Relaxed structures: Fm-3m KCl(100) on I-42d CuInTe2(001)

2 cells of KCl(100) on 1 of CuInTe2(001), with [010] along [100]; the film is strained by −0.5% and −0.5% in the plane and +0.4% along its normal. The learned potential PET-MAD placed the film on the substrate, for up to three pairs of terminations. DFT then relaxed up to 6 Å on each side of the interface, with the rest of the substrate held and the rest of the film rigid, and the same atoms of each slab alone.

The interface (12 Cl, 8 Cu, 8 In, 12 K and 16 Te atoms), relaxed in r2SCAN+rVV10:
56
Lattice="6.2088 0 0 0 6.2088 0 0 0 57.6" pbc="T T F"
Te 1.667 4.446 6.727
Cu 0.487 3.672 8.756
In 2.628 5.711 8.846
Te 1.563 1.746 10.162
Te 4.738 4.439 10.214
Cu 3.118 3.091 11.734
In 0.004 0.044 11.783
Te 4.444 1.552 13.31
Te 1.765 4.657 13.31
Cu 3.104 0 14.86
In 0 3.104 14.86
Te 1.552 1.34 16.411
Te 4.657 4.869 16.411
Cu 0 0 17.962
In 3.104 3.104 17.962
Te 4.869 1.552 19.513
Te 1.34 4.657 19.513
In 3.104 0 21.064
Cu 0 3.104 21.064
Te 1.552 1.765 22.614
Te 4.657 4.444 22.614
In 0 0 24.165
Cu 3.104 3.104 24.165
Te 4.444 1.552 25.716
Te 1.765 4.657 25.716
Cu 3.073 0.001 27.28
In 6.196 3.15 27.252
Te 1.468 1.334 28.81
Te 4.605 4.84 28.847
Cu 5.727 0.488 30.225
In 3.571 2.59 30.23
Te 4.686 1.35 32.304
K 2.626 0.261 35.238
Cl 2.621 3.373 35.22
K 5.734 3.364 35.247
Cl 5.748 0.238 35.279
Cl 2.628 0.263 38.347
K 2.624 3.367 38.348
K 5.731 0.256 38.385
Cl 5.728 3.36 38.352
K 2.621 0.26 41.482
Cl 5.726 0.26 41.482
Cl 2.621 3.365 41.482
K 5.726 3.365 41.482
Cl 2.621 0.26 44.614
K 5.726 0.26 44.614
K 2.621 3.365 44.614
Cl 5.726 3.365 44.614
K 2.631 0.267 47.741
Cl 5.732 0.266 47.742
Cl 2.628 3.37 47.742
K 5.735 3.371 47.741
K 5.729 0.265 50.838
K 2.625 3.369 50.838
Cl 2.624 0.265 50.864
Cl 5.729 3.369 50.864

The strained slab of Fm-3m KCl(100) alone (12 Cl and 12 K atoms), relaxed in r2SCAN+rVV10:
24
Lattice="6.2088 0 0 0 6.2088 0 0 0 28.8" pbc="T T F"
K 2.629 0.268 6.603
Cl 5.733 0.267 6.591
Cl 2.626 3.373 6.58
K 5.727 3.371 6.621
Cl 2.622 0.263 9.704
K 5.723 0.251 9.71
K 2.617 3.366 9.7
Cl 5.724 3.363 9.71
K 2.619 0.261 12.838
Cl 5.723 0.261 12.838
Cl 2.619 3.365 12.838
K 5.723 3.365 12.838
Cl 2.619 0.261 15.97
K 5.723 0.261 15.97
K 2.619 3.365 15.97
Cl 5.723 3.365 15.97
K 2.629 0.267 19.098
Cl 5.73 0.266 19.099
Cl 2.625 3.371 19.099
K 5.733 3.372 19.098
Cl 2.622 0.266 22.22
K 5.727 0.265 22.194
K 2.623 3.37 22.194
Cl 5.726 3.37 22.22
